Relaxed structures from a DFT study of the aqueous cleavage of the Si-O bond of Si(OH)3-OAl(OH)2(H2O) (a cluster model of a silicate of Al) by water; 3 further explicit waters

They can include metastable forms and fragments. Learned potentials proposed many of the starting structures.

The products' complex (1 Al, 15 H, 11 O and 1 Si atoms, singlet), relaxed in B3LYP-D4 in a continuum of water:
28
pbc="F F F"
O -0.31 1.508 -2.407
Al 0.173 0.167 -1.406
O 1.434 -0.903 -1.987
O 0.821 0.99 0.101
O -1.113 -0.857 -0.753
Si 1.481 -2.433 1.206
O 2.041 -3.579 2.221
O 1.971 -0.906 1.651
O -0.144 -2.375 1.245
O -1.3 3.732 -1.221
O -0.923 2.484 1.186
O -2.734 0.429 1.044
O 2.1 -2.82 -0.248
H -0.619 1.347 -3.309
H 2.214 -0.509 -2.402
H -1.601 -1.423 -1.367
H 0.161 1.613 0.606
H 1.785 -3.555 3.155
H 2.924 -0.734 1.704
H -0.589 -1.835 0.535
H -0.978 2.935 -1.72
H -2.226 3.841 -1.485
H 1.275 0.401 0.759
H -1.143 3.033 0.391
H -2.772 -0.126 1.838
H -2.188 -0.085 0.397
H 1.912 -2.155 -0.973
H -1.652 1.816 1.238

An intermediate (1 Al, 15 H, 11 O and 1 Si atoms, singlet), relaxed in B3LYP-D4 in a continuum of water:
28
pbc="F F F"
O 2.139 0.624 1.86
Al 1.701 -0.322 0.452
O 2.811 -0.227 -0.906
O 1.266 -1.955 0.902
O 0.133 0.302 -0.263
Si -0.551 0.283 -1.913
O -1.274 1.772 -1.802
O 0.878 0.163 -2.706
O -1.516 -1.033 -1.731
O -1.433 -2.253 0.713
O -1.65 0.433 1.657
O -1.325 0.271 -3.812
O 0.118 0.903 3.62
H 2.574 1.477 1.719
H 3.502 0.449 -0.887
H 1.849 -2.479 1.468
H -0.449 -2.253 0.834
H -1.065 2.269 -0.998
H 1.689 0.07 -2.139
H -1.484 -1.499 -0.855
H -0.576 0.411 0.45
H -1.716 -1.452 1.196
H -2.331 1.122 1.615
H -1.093 0.631 2.459
H -1.002 0.991 -4.381
H -2.295 0.313 -3.856
H 0.187 0.192 4.275
H 0.913 0.794 3.028

An intermediate (1 Al, 15 H, 11 O and 1 Si atoms, singlet), relaxed in B3LYP-D4 in a continuum of water:
28
pbc="F F F"
O -0.652 -0.018 2.408
Al -0.716 0.546 0.762
O -2.103 1.459 0.24
O 0.708 1.6 0.388
O -0.429 -0.966 -0.157
Si 0.169 -2.814 0.193
O 0.638 -4.464 0.373
O 1.687 -2.238 -0.281
O -0.266 -2.614 1.777
O -2.087 3.482 -1.524
O 0.487 3.867 -0.827
O 2.784 0.215 -0.238
O -0.919 -3.171 -1.029
H -1.269 0.314 3.073
H -2.17 2.736 -0.87
H 1.566 1.121 0.11
H -0.45 3.836 -1.162
H 1.082 -4.666 1.208
H 2.351 -2.942 -0.317
H -0.476 -1.707 2.105
H 0.637 2.492 -0.103
H -2.697 4.168 -1.211
H -0.501 -0.856 -1.118
H -2.985 1.132 0.466
H 2.39 -0.699 -0.282
H 3.115 0.396 -1.131
H -0.939 -4.118 -1.234
H 1.047 3.912 -1.617
